Relaxed surfaces of NbHf5C6 (P3112)

Miller indices refer to the conventional cell with roughly a = 5.6 Å, c = 16.0 Å. A slab's termination, or an adsorbate's site, needn't be the most stable one. Unless it was free, the lattice is the bulk crystal's, which may come from another functional.

A (10-13) slab (54 C, 45 Hf and 9 Nb atoms), relaxed in r2SCAN with the first 44 atoms held:
108
Lattice="5.6453 0 0 2.8227 21.6839 0 0 0 26.3669" pbc="T T F"
C 3.786 4.916 11.101
C 2.811 12.129 11.113
C 7.516 19.358 11.116
Hf 4.704 2.821 11.391
Hf 3.764 10.049 11.391
Hf 2.823 17.277 11.391
C 5.657 0.74 11.666
C 4.716 7.941 11.695
C 3.775 15.197 11.665
Nb 5.645 5.883 11.992
Hf 4.703 13.112 11.991
Hf 3.765 20.34 11.991
C 0.93 3.824 12.285
C 5.669 11.041 12.302
C 4.727 18.267 12.3
Hf 1.882 1.719 12.591
Hf 6.586 8.947 12.591
Hf 5.645 16.175 12.592
C 1.859 6.853 12.88
C 6.597 14.067 12.895
C 5.657 21.298 12.896
Hf 2.823 4.782 13.191
Nb 1.883 12.01 13.191
Nb 6.585 19.238 13.191
C 3.752 2.697 13.517
C 2.811 9.952 13.488
C 7.515 17.181 13.487
Hf 4.705 0.617 13.791
Hf 3.763 7.845 13.791
Hf 2.823 15.073 13.791
C 4.715 5.766 14.068
C 3.741 12.98 14.083
C 2.799 20.206 14.081
Hf 5.645 3.681 14.39
Hf 4.705 10.908 14.391
Hf 3.763 18.136 14.391
C 0.963 1.609 14.702
C 5.634 8.822 14.714
C 4.694 16.051 14.717
Hf 0.941 6.742 14.992
Hf 5.645 13.97 14.992
Hf 4.704 21.198 14.992
C 6.598 11.89 15.266
C 5.657 19.117 15.267
C 1.27 8.122 7.634
C 5.882 15.299 7.667
Hf 2.054 6.168 7.909
Hf 6.77 13.351 7.899
C 2.99 4.07 8.142
C 1.991 11.296 8.177
Hf 3.884 2.035 8.47
Nb 2.719 9.22 8.523
Hf 7.613 16.282 8.46
C 3.743 7.095 8.736
C 2.846 14.335 8.702
C 7.72 21.666 8.763
Hf 4.678 5.027 9.105
Hf 3.724 12.189 9.105
Hf 2.882 19.577 9.125
C 3.713 17.493 9.232
C 5.607 2.883 9.327
C 4.625 10.16 9.315
Hf 5.607 8.107 9.44
Nb 4.836 15.283 9.37
Nb 0.809 0.85 9.757
C 0.963 5.976 9.841
C 5.656 13.244 9.807
C 4.63 20.45 9.909
Hf 1.867 3.89 10.108
Hf 6.534 11.139 10.148
Hf 5.571 18.37 10.264
C 2.813 1.811 10.37
C 6.589 16.311 10.413
C 1.882 9.084 10.459
Hf 6.521 21.418 10.725
Hf 2.827 6.989 10.837
Hf 1.922 14.211 10.852
C 1.909 4.628 15.364
Hf 1.837 9.812 15.53
Nb 2.841 2.61 15.623
Hf 6.654 17.054 15.652
C 3.73 0.513 16.005
C 2.818 7.708 15.974
C 7.539 14.985 16.007
Hf 3.85 5.649 16.119
Hf 7.578 20.095 16.14
Hf 2.838 12.909 16.271
C 4.747 3.579 16.478
C 2.906 18.037 16.486
C 3.734 10.794 16.594
Nb 3.893 15.948 16.627
Hf 5.658 1.49 16.655
Nb 4.563 8.724 17.01
C 4.742 13.916 17.064
C 5.681 6.537 17.152
C 3.798 21.088 17.154
Hf 0.874 4.441 17.276
Hf 5.67 11.794 17.269
Hf 4.675 18.892 17.265
C 1.792 2.369 17.588
C 5.46 16.83 17.616
C 6.553 9.687 17.672
Hf 2.638 0.475 17.877
Hf 1.78 7.745 17.927
Hf 6.469 14.767 17.907
C 1.706 12.722 18.25
Hf 2.627 10.672 18.49
C 3.508 8.721 18.719

A (10-13) slab (54 C, 45 Hf and 9 Nb atoms), relaxed in r2SCAN with the first 39 atoms held:
108
Lattice="5.6453 0 0 2.8227 21.6839 0 0 0 25.8035" pbc="T T F"
C 0.953 0.127 11.101
C 5.657 7.354 11.102
C 4.716 14.555 11.131
Hf 0.942 5.27 11.427
Nb 5.645 12.497 11.428
Hf 4.703 19.726 11.427
C 1.904 3.197 11.736
C 6.576 10.438 11.721
C 5.669 17.655 11.738
Hf 2.823 1.104 12.027
Hf 1.882 8.333 12.027
Hf 6.586 15.561 12.027
C 2.834 6.228 12.332
C 1.859 13.467 12.316
C 6.597 20.681 12.331
Nb 3.762 4.168 12.626
Hf 2.823 11.396 12.627
Nb 7.528 18.624 12.626
C 4.693 2.111 12.923
C 2.811 16.566 12.924
C 3.752 9.311 12.953
Hf 0 0.003 13.227
Hf 4.705 7.231 13.227
Hf 3.763 14.459 13.227
C 5.622 5.136 13.517
C 4.715 12.38 13.504
C 3.741 19.594 13.519
Hf 0.941 3.066 13.827
Hf 5.645 10.294 13.826
Hf 4.705 17.521 13.827
C 6.609 8.223 14.138
C 1.871 0.981 14.153
C 5.634 15.436 14.15
Hf 1.881 6.128 14.428
Hf 6.587 13.356 14.428
Hf 5.645 20.584 14.428
C 2.835 4.047 14.703
C 1.894 11.248 14.732
C 6.598 18.504 14.702
C 4.007 3.273 7.629
C 7.78 17.624 7.631
Hf 4.855 1.375 7.928
Hf 3.975 8.477 7.937
Nb 2.99 15.883 8.049
C 4.876 6.652 8.211
C 3.896 13.779 8.187
C 2.991 21.066 8.23
Hf 5.586 4.435 8.458
Hf 4.749 11.749 8.528
Hf 3.696 18.913 8.47
C 5.615 9.567 8.671
C 0.92 2.297 8.76
C 4.654 16.776 8.76
Hf 5.601 14.704 9.141
Nb 1.777 0.196 9.197
Nb 6.543 7.385 9.216
C 1.799 5.47 9.341
C 5.56 19.886 9.336
C 6.488 12.581 9.38
Hf 2.809 3.285 9.46
Hf 6.571 17.786 9.485
Hf 1.794 10.521 9.689
C 2.832 8.463 9.795
C 3.757 1.211 9.866
C 7.558 15.671 9.867
Hf 3.716 6.332 10.206
Hf 2.798 13.579 10.175
Hf 7.459 20.82 10.171
C 4.694 4.309 10.51
C 3.761 11.527 10.467
C 2.805 18.756 10.515
Hf 5.644 2.245 10.856
Hf 4.667 9.452 10.857
Hf 3.775 16.693 10.893
Hf 3.747 1.934 14.993
Nb 2.851 9.184 14.974
Hf 7.568 16.419 15.002
C 3.766 7.138 15.384
C 2.852 14.344 15.406
C 7.539 21.547 15.38
Hf 3.785 12.293 15.646
Hf 4.728 5.037 15.699
Hf 2.855 19.522 15.671
C 5.634 2.964 16.005
C 4.665 10.167 16.036
C 3.744 17.357 16.049
Nb 4.828 15.321 16.109
Hf 5.717 8.095 16.163
Nb 0.932 0.853 16.45
C 1.016 6.056 16.518
C 5.7 13.325 16.517
C 4.759 20.472 16.53
Hf 1.928 3.913 16.709
Hf 6.598 11.156 16.691
Hf 5.653 18.419 16.69
C 2.828 1.83 17.113
C 1.916 9.088 17.16
C 6.576 16.256 17.158
Hf 2.77 6.887 17.33
Hf 7.482 14.127 17.331
Hf 6.638 21.402 17.399
C 3.623 4.868 17.662
C 2.691 12.037 17.671
C 7.416 19.201 17.676
Hf 4.541 2.778 17.914
Hf 3.562 10.156 17.913
Hf 2.603 17.351 17.92
C 5.49 0.885 18.148

A (10-12) slab (54 C, 45 Hf and 9 Nb atoms), relaxed in r2SCAN with the first 42 atoms held:
108
Lattice="5.6453 0 0 0 18.7265 0 0 0 27.5097" pbc="T T F"
Hf 4.705 0.853 11.67
Hf 0 3.974 11.67
Hf 0.942 7.095 11.671
Hf 1.882 10.216 11.67
Hf 2.823 13.337 11.67
Hf 3.763 16.459 11.67
C 0.953 1.985 12.339
C 4.715 14.471 12.341
C 1.904 5.12 12.372
C 2.834 8.209 12.374
C 3.752 11.354 12.39
C 5.634 17.595 12.388
Hf 1.881 0.002 13.06
Hf 2.823 3.123 13.06
Nb 3.762 6.245 13.059
Hf 4.705 9.365 13.059
Hf 0 12.487 13.059
Hf 0.941 15.607 13.06
C 4.693 4.282 13.746
C 5.622 7.366 13.746
C 3.774 1.113 13.763
C 0.963 10.514 13.762
C 1.894 13.597 13.764
C 2.846 16.756 13.763
Hf 0 2.273 14.449
Hf 0.941 5.393 14.45
Hf 1.881 8.514 14.45
Hf 3.763 14.757 14.45
Nb 4.706 17.878 14.449
Nb 2.823 11.635 14.451
C 0.919 0.275 15.138
C 2.835 6.525 15.12
C 3.753 9.671 15.135
C 4.682 12.757 15.136
C 5.633 15.915 15.137
C 1.871 3.411 15.17
Hf 2.823 1.421 15.84
Hf 3.765 4.542 15.84
Hf 4.705 7.663 15.839
Hf 0 10.784 15.84
Hf 0.94 13.906 15.839
Hf 1.882 17.027 15.839
Hf 1.217 0.212 7.643
Hf 3.137 6.484 7.624
Hf 4.964 12.652 7.653
C 3.888 4.661 8.223
C 4.783 7.575 8.236
C 1.995 17.13 8.236
C 2.824 1.313 8.291
C 0.093 10.817 8.279
C 0.921 13.768 8.268
Hf 4.608 2.631 8.903
Hf 2.717 15.108 8.903
Hf 0.029 5.677 9.029
Nb 0.824 8.91 8.993
Hf 1.887 11.9 9.035
Hf 3.781 18.146 9.031
C 0.068 0.59 9.44
C 1.945 6.827 9.426
C 3.822 13.063 9.441
C 0.891 3.659 9.635
C 2.693 9.919 9.605
C 4.649 16.131 9.633
Nb 1.852 1.779 10.222
Hf 3.726 7.988 10.237
Nb 5.603 14.256 10.229
Hf 2.809 4.812 10.26
Hf 4.67 11.066 10.297
Hf 0.921 17.292 10.276
C 3.738 2.835 10.895
C 5.645 9.081 10.884
C 1.85 15.309 10.89
C 4.718 5.973 11.004
C 0.951 12.219 10.984
C 2.841 18.458 10.981
C 4.7 2.556 16.527
C 0.023 5.667 16.61
C 0.917 8.8 16.555
C 1.9 11.927 16.593
C 2.8 15.036 16.552
C 3.781 18.164 16.592
Nb 0.974 3.731 17.241
Hf 2.871 9.959 17.236
Hf 4.752 16.201 17.237
Hf 0.019 0.543 17.266
Hf 1.921 6.764 17.278
Hf 3.797 13.011 17.278
C 2.867 4.808 17.882
C 4.798 11.025 17.911
C 1.038 17.26 17.91
C 1.829 1.728 18.061
C 3.731 7.959 18.092
C 5.613 14.201 18.093
Nb 0.041 9.11 18.414
Nb 1.919 15.352 18.411
Hf 3.757 2.863 18.478
Hf 4.81 5.912 18.601
Hf 1.04 12.146 18.598
Hf 2.919 18.378 18.602
C 5.586 3.896 19.2
C 4.689 1.004 19.299
C 0.888 7.28 19.285
C 1.722 10.106 19.256
C 2.772 13.521 19.283
C 3.606 16.348 19.253
Hf 0.691 2.094 19.863
Hf 2.539 8.335 19.882
Hf 4.42 14.58 19.882

A (10-11) slab (54 C, 45 Hf and 9 Nb atoms), relaxed in r2SCAN with the first 45 atoms held:
108
Lattice="5.6453 0 0 2.8227 16.7025 0 0 0 29.0239" pbc="T T F"
Hf 4.703 3.977 11.808
Hf 3.763 9.545 11.808
Hf 2.823 15.112 11.808
C 0.952 5.229 12.212
C 5.657 10.808 12.174
C 4.715 16.378 12.175
Hf 3.764 0.955 12.587
Hf 2.823 6.523 12.586
Hf 7.527 12.09 12.587
C 5.669 2.243 12.981
C 4.694 7.805 13
C 3.752 13.372 13
Nb 1.883 3.501 13.365
Hf 6.587 9.068 13.367
Hf 5.645 14.636 13.365
C 3.741 4.76 13.752
C 2.834 10.323 13.77
C 7.539 15.887 13.77
Hf 0.941 0.478 14.145
Hf 5.645 6.046 14.145
Hf 4.705 11.613 14.145
C 2.811 1.772 14.521
C 1.904 7.331 14.539
C 6.609 12.901 14.539
Hf 4.705 3.023 14.924
Nb 3.762 8.591 14.923
Nb 2.823 14.158 14.926
C 0.953 4.287 15.29
C 5.622 9.848 15.309
C 4.682 15.416 15.308
Hf 3.763 0.001 15.703
Hf 2.823 5.568 15.704
Hf 7.527 11.136 15.704
C 5.634 1.281 16.115
C 4.693 6.862 16.078
C 3.753 12.427 16.078
Hf 1.881 2.546 16.483
Hf 6.586 8.114 16.483
Hf 5.645 13.681 16.483
C 2.835 9.377 16.849
C 7.538 14.947 16.85
C 3.774 3.798 16.887
Hf 5.645 5.092 17.261
Hf 4.705 10.659 17.262
Hf 3.764 16.227 17.262
C 5.024 1.171 7.658
C 4.041 6.613 7.708
Hf 1.081 2.305 8.033
Hf 5.738 7.824 8.025
Hf 4.88 13.533 8.071
C 2.877 3.676 8.413
C 1.877 9.258 8.444
C 6.54 14.703 8.442
Hf 2.734 16.131 8.729
Nb 4.561 5.017 8.787
Hf 3.718 10.451 8.793
C 5.595 11.837 9.047
C 1.879 0.644 9.15
C 6.532 6.252 9.12
Hf 3.836 1.93 9.371
Hf 2.838 7.456 9.387
Hf 7.495 13.088 9.567
C 5.695 3.19 9.818
C 4.733 8.804 9.775
C 3.793 14.328 9.764
Nb 6.624 9.984 10.148
Hf 1.838 4.462 10.196
Nb 5.594 15.689 10.178
C 4.681 0.131 10.603
C 3.77 5.719 10.606
C 2.823 11.257 10.57
Hf 0.961 1.453 11.07
Hf 5.671 7.001 11.079
Hf 4.715 12.553 11.071
C 1.879 8.284 11.409
C 6.617 13.815 11.412
C 2.824 2.715 11.479
C 1.882 6.36 17.629
C 2.826 0.83 17.665
C 6.557 11.948 17.682
Nb 4.679 2.114 17.973
Hf 3.741 7.629 17.998
Hf 2.846 13.21 17.999
C 0.905 3.356 18.48
C 5.647 8.917 18.477
C 4.702 14.5 18.497
Hf 6.603 15.7 18.848
Hf 2.809 4.638 18.868
Hf 1.921 10.122 18.862
C 5.645 0.283 19.334
C 4.693 5.846 19.289
C 3.765 11.473 19.309
Hf 1.916 1.575 19.506
Nb 5.72 12.642 19.471
Nb 6.522 7.174 19.781
C 3.84 2.77 19.985
C 2.844 8.383 19.969
C 7.557 13.924 20.003
Hf 5.702 4.187 20.279
Hf 4.784 9.648 20.331
Hf 3.837 15.304 20.287
C 1.812 5.473 20.667
C 6.57 11.181 20.666
C 5.622 16.658 20.695
Hf 4.527 1.104 21.018
Hf 3.653 6.781 21.046
Hf 2.661 12.273 21.009
C 5.428 7.888 21.351

A (10-10) slab (54 C, 45 Hf and 9 Nb atoms), relaxed in r2SCAN with the first 36 atoms held:
108
Lattice="5.6453 0 0 0 15.971 0 0 0 28.0583" pbc="T T F"
Nb 0 0 12.391
C 1.859 1.315 12.389
Hf 3.763 2.662 12.389
C 5.634 4.006 12.409
Hf 1.881 5.324 12.39
C 3.774 6.639 12.41
Hf 0 7.985 12.389
C 1.871 9.332 12.41
Hf 3.765 10.647 12.39
C 0.012 11.965 12.409
Hf 1.882 13.309 12.389
C 3.786 14.656 12.389
Hf 2.823 0 14.019
C 4.715 1.318 14
Hf 0.941 2.662 14.02
C 2.846 4.009 14.019
Nb 4.706 5.324 14.019
C 0.919 6.642 14.02
Hf 2.823 7.985 14.02
C 4.727 9.329 14.02
Nb 0.939 10.647 14.019
C 2.799 11.962 14.019
Hf 4.704 13.309 14.02
C 0.93 14.653 14
Hf 0 0 15.648
Hf 3.763 2.662 15.649
C 5.633 4.009 15.63
Hf 1.882 5.324 15.649
C 3.775 6.639 15.629
Hf 0 7.985 15.65
C 1.87 9.332 15.629
Hf 3.763 10.647 15.649
C 0.012 11.962 15.63
Hf 1.882 13.309 15.649
C 1.894 1.315 15.669
C 3.752 14.656 15.669
C 4.558 1.221 7.528
C 1.087 14.75 7.528
Hf 1.03 2.663 7.621
C 2.793 4.015 7.619
Hf 4.713 5.324 7.634
C 0.974 6.614 7.611
Hf 2.823 7.985 7.64
C 4.671 9.357 7.611
Hf 0.932 10.647 7.634
C 2.853 11.956 7.619
Hf 4.615 13.308 7.621
Nb 2.823 0 7.783
C 0.027 3.989 9.029
Nb 1.886 5.328 9.019
Nb 3.76 10.643 9.019
C 5.618 11.982 9.029
Hf 0 0 9.105
C 1.887 1.33 9.109
Hf 3.794 2.661 9.102
C 3.755 6.643 9.057
Hf 0 7.985 9.104
C 1.891 9.328 9.057
Hf 1.852 13.31 9.102
C 3.759 14.641 9.109
Hf 2.823 0 10.843
C 4.725 1.308 10.796
Hf 0.95 2.668 10.8
C 2.828 3.99 10.768
Hf 4.707 5.325 10.807
C 0.944 6.646 10.768
Hf 2.823 7.985 10.81
C 4.701 9.325 10.768
Hf 0.938 10.646 10.807
C 2.817 11.981 10.768
Hf 4.695 13.303 10.8
C 0.92 14.663 10.796
Nb 2.823 0 17.208
Hf 0.945 2.672 17.234
Hf 4.703 5.326 17.231
Hf 2.823 7.985 17.228
Hf 0.942 10.645 17.231
Hf 4.701 13.299 17.234
C 4.679 1.31 17.262
C 2.819 3.991 17.266
C 0.942 6.651 17.264
C 4.703 9.32 17.264
C 2.826 11.98 17.266
C 0.966 14.661 17.262
Hf 0 0 18.936
Hf 3.767 2.664 18.936
Hf 0 7.985 18.929
Hf 1.878 13.307 18.936
C 1.884 1.332 18.955
C 0.012 4.007 18.979
Nb 1.883 5.324 19.02
C 3.752 6.648 18.974
C 1.893 9.323 18.974
Nb 3.762 10.647 19.02
C 5.633 11.964 18.979
C 3.762 14.639 18.955
Hf 2.823 0 20.389
Hf 0.943 2.65 20.392
C 2.796 4.052 20.424
Hf 4.701 5.326 20.397
C 0.97 6.619 20.426
Hf 2.823 7.985 20.393
C 4.675 9.352 20.426
Hf 0.944 10.645 20.397
C 2.849 11.919 20.424
Hf 4.703 13.321 20.392
C 4.704 1.347 20.482
C 0.941 14.624 20.482

A (2-1-14) slab (72 C, 60 Hf and 12 Nb atoms), relaxed in RPBE:
144
Lattice="9.8527 0 0 0 19.7086 0 0 0 22.0278" pbc="T T F"
C 1.064 2.171 7.515
C 4.38 2.192 7.484
C 7.696 2.162 7.513
C 1.093 5.474 7.545
C 4.409 5.506 7.51
C 7.634 5.506 7.509
C 4.41 8.74 7.515
C 7.629 8.73 7.513
C 1.094 8.76 7.481
C 4.38 12.044 7.54
C 1.065 12.075 7.511
C 7.693 12.076 7.508
C 1.06 15.303 7.514
C 4.379 15.337 7.485
C 7.7 15.301 7.512
C 1.063 18.646 7.506
C 4.379 18.612 7.546
C 7.694 18.645 7.509
Hf 2.723 0.549 7.607
Hf 6.034 0.55 7.607
Hf 2.734 3.835 7.604
Hf 6.023 3.849 7.613
Hf 9.306 3.82 7.611
Hf 2.751 7.119 7.607
Hf 9.292 7.12 7.606
Hf 2.739 10.406 7.604
Hf 6.02 10.389 7.611
Hf 9.305 10.421 7.612
Hf 2.723 13.687 7.607
Hf 6.034 13.687 7.605
Hf 2.736 16.975 7.605
Hf 6.022 16.977 7.605
Hf 9.305 16.972 7.621
Nb 9.304 0.547 7.714
Nb 6.024 7.119 7.715
Nb 9.304 13.693 7.715
C 2.757 0.531 9.837
C 6 0.533 9.842
C 9.305 0.548 9.817
C 2.719 3.854 9.834
C 9.323 3.853 9.84
C 2.716 7.1 9.836
C 6.022 7.118 9.818
C 9.327 7.102 9.84
C 2.754 10.423 9.834
C 6.004 10.422 9.839
C 2.759 13.669 9.836
C 5.998 13.669 9.835
C 9.305 13.691 9.823
C 2.754 16.992 9.835
C 6.004 16.992 9.836
Hf 1.106 2.2 9.875
Hf 4.38 2.191 9.87
Hf 7.651 2.201 9.882
C 6.022 3.834 9.864
Nb 1.092 5.483 9.867
Hf 4.372 5.467 9.879
Hf 7.674 5.468 9.88
Hf 1.094 8.762 9.869
Hf 4.368 8.77 9.875
Hf 7.676 8.772 9.882
C 9.305 10.404 9.864
Hf 1.1 12.036 9.878
Hf 7.657 12.037 9.879
Nb 4.38 12.053 9.871
Hf 1.105 15.34 9.882
Hf 4.378 15.33 9.863
Hf 7.652 15.342 9.882
C 9.305 16.971 9.871
Hf 1.102 18.607 9.881
Nb 4.381 18.62 9.865
Hf 7.654 18.607 9.881
Hf 2.75 0.541 12.146
Hf 2.747 3.844 12.148
Hf 9.298 3.845 12.149
Hf 2.724 7.111 12.146
Hf 2.728 10.414 12.147
Hf 6.028 10.414 12.146
Hf 2.725 13.679 12.146
Hf 6.031 13.681 12.146
Hf 2.73 16.984 12.149
Hf 9.294 0.542 12.153
Hf 6.02 0.55 12.159
C 1.096 2.195 12.21
C 4.401 2.21 12.188
C 7.642 2.212 12.192
Nb 6.018 3.829 12.161
C 1.096 5.478 12.164
C 4.397 5.459 12.188
C 7.645 5.459 12.193
Hf 6.033 7.112 12.152
Hf 9.307 7.122 12.158
C 1.073 8.779 12.186
C 4.378 8.765 12.211
C 7.684 8.781 12.191
Nb 9.307 10.401 12.163
C 1.078 12.029 12.192
C 4.378 12.05 12.157
C 7.68 12.029 12.192
Hf 9.305 13.691 12.165
C 4.378 15.33 12.205
C 1.072 15.352 12.193
C 7.686 15.352 12.192
Hf 6.026 16.985 12.15
Nb 9.306 16.968 12.157
C 1.078 18.599 12.189
C 4.379 18.617 12.164
C 7.68 18.598 12.194
Nb 1.097 2.193 14.313
Nb 4.378 8.765 14.313
Nb 4.378 15.328 14.313
Hf 4.366 2.193 14.422
Hf 7.678 2.194 14.421
Hf 1.096 5.463 14.415
Hf 4.38 5.493 14.416
Hf 7.661 5.477 14.424
Hf 1.108 8.762 14.42
Hf 7.649 8.764 14.42
Hf 1.095 12.044 14.422
Hf 4.379 12.049 14.407
Hf 7.662 12.046 14.423
Hf 1.108 15.334 14.423
Hf 7.649 15.334 14.421
Hf 1.094 18.632 14.417
Hf 4.378 18.6 14.415
Hf 7.665 18.615 14.424
C 2.702 0.582 14.515
C 6.02 0.552 14.547
C 9.336 0.572 14.513
C 2.707 3.806 14.519
C 6.02 3.839 14.482
C 9.335 3.807 14.518
C 5.99 7.141 14.513
C 9.306 7.121 14.544
C 2.769 7.15 14.515
C 2.768 10.376 14.519
C 5.989 10.375 14.521
C 9.305 10.409 14.481
C 2.774 13.72 14.515
C 5.986 13.718 14.514
C 9.305 13.684 14.543
C 2.766 16.945 14.52
C 5.992 16.946 14.517
C 9.306 16.977 14.488

A (2-1-14) slab with H added as an adsorbate (72 C, 1 H, 60 Hf and 12 Nb atoms), relaxed in RPBE with the first 72 atoms held:
145
Lattice="9.8527 0 0 0 19.7086 0 0 0 22.0278" pbc="T T F"
C 4.38 2.192 6.234
C 1.094 8.76 6.231
C 4.379 15.337 6.235
C 1.064 2.171 6.265
C 7.696 2.162 6.263
C 1.093 5.474 6.295
C 4.409 5.506 6.26
C 7.634 5.506 6.259
C 4.41 8.74 6.265
C 7.629 8.73 6.263
C 4.38 12.044 6.29
C 1.065 12.075 6.261
C 7.693 12.076 6.258
C 1.06 15.303 6.264
C 7.7 15.301 6.262
C 1.063 18.646 6.256
C 4.379 18.612 6.296
C 7.694 18.645 6.259
Hf 2.723 0.549 6.357
Hf 6.034 0.55 6.357
Hf 2.734 3.835 6.354
Hf 6.023 3.849 6.363
Hf 9.306 3.82 6.361
Hf 2.751 7.119 6.357
Hf 9.292 7.12 6.356
Hf 2.739 10.406 6.354
Hf 6.02 10.389 6.361
Hf 9.305 10.421 6.362
Hf 2.723 13.687 6.357
Hf 6.034 13.687 6.355
Hf 2.736 16.975 6.355
Hf 6.022 16.977 6.355
Hf 9.305 16.972 6.371
Nb 9.304 0.547 6.464
Nb 6.024 7.119 6.465
Nb 9.304 13.693 6.465
C 2.757 0.531 8.587
C 6 0.533 8.592
C 9.305 0.548 8.567
Hf 1.106 2.2 8.625
Hf 4.38 2.191 8.62
Hf 7.651 2.201 8.632
C 6.022 3.834 8.614
C 2.719 3.854 8.584
C 9.323 3.853 8.59
Nb 1.092 5.483 8.617
Hf 4.372 5.467 8.629
Hf 7.674 5.468 8.63
C 2.716 7.1 8.586
C 6.022 7.118 8.568
C 9.327 7.102 8.59
Hf 1.094 8.762 8.619
Hf 4.368 8.77 8.625
Hf 7.676 8.772 8.632
C 2.754 10.423 8.584
C 6.004 10.422 8.589
C 9.305 10.404 8.614
Hf 1.1 12.036 8.628
Hf 7.657 12.037 8.629
Nb 4.38 12.053 8.621
C 2.759 13.669 8.586
C 5.998 13.669 8.585
C 9.305 13.691 8.573
Hf 1.105 15.34 8.632
Hf 4.378 15.33 8.613
Hf 7.652 15.342 8.632
C 2.754 16.992 8.585
C 6.004 16.992 8.586
C 9.305 16.971 8.621
Hf 1.102 18.607 8.631
Nb 4.381 18.62 8.615
Hf 7.654 18.607 8.631
Hf 2.752 0.539 10.916
Hf 6.024 0.549 10.905
Hf 9.29 0.542 10.903
C 4.395 2.208 10.946
C 7.639 2.213 10.939
Nb 6.028 3.838 10.898
Hf 2.746 3.854 10.898
Hf 9.292 3.855 10.889
C 1.095 5.486 10.911
C 4.396 5.464 10.937
C 7.644 5.461 10.944
Hf 2.724 7.115 10.894
Hf 6.033 7.114 10.901
Hf 9.305 7.125 10.905
C 1.074 8.781 10.935
C 7.683 8.784 10.94
Hf 2.727 10.414 10.897
Hf 6.028 10.414 10.896
Nb 9.305 10.401 10.911
C 1.078 12.027 10.942
C 4.378 12.047 10.905
C 7.68 12.027 10.941
Hf 2.725 13.677 10.895
Hf 6.033 13.677 10.894
Hf 9.305 13.688 10.912
C 1.072 15.348 10.941
C 7.687 15.349 10.941
Hf 2.731 16.975 10.899
Hf 6.033 16.976 10.894
Nb 9.299 16.957 10.893
C 1.084 18.603 10.949
C 4.378 18.614 10.922
C 7.679 18.597 10.942
C 1.091 2.2 10.971
C 4.378 8.767 10.96
C 4.378 15.323 10.954
Nb 1.036 2.26 13.058
Nb 4.377 8.767 13.065
Nb 4.379 15.31 13.061
Hf 4.398 2.228 13.157
Hf 7.665 2.192 13.166
C 6.019 3.843 13.244
Hf 1.099 5.484 13.161
Hf 4.381 5.502 13.165
Hf 7.658 5.486 13.174
Hf 1.107 8.767 13.17
Hf 7.649 8.766 13.17
C 9.306 10.409 13.235
Hf 1.095 12.043 13.172
Hf 4.379 12.045 13.157
Hf 7.662 12.043 13.173
Hf 1.107 15.327 13.172
Hf 7.652 15.327 13.17
Hf 1.059 18.593 13.155
Hf 4.413 18.557 13.152
Hf 7.667 18.611 13.171
C 2.709 0.57 13.318
C 6.024 0.552 13.297
C 9.325 0.575 13.262
C 2.699 3.819 13.268
C 9.341 3.803 13.268
C 5.991 7.144 13.265
C 9.306 7.123 13.3
C 2.768 7.155 13.265
C 2.769 10.375 13.269
C 5.99 10.376 13.273
C 2.775 13.715 13.266
C 5.983 13.716 13.269
C 9.305 13.68 13.295
C 2.763 16.936 13.269
C 5.994 16.942 13.264
C 9.304 16.972 13.255
H 2.853 0.508 14.434
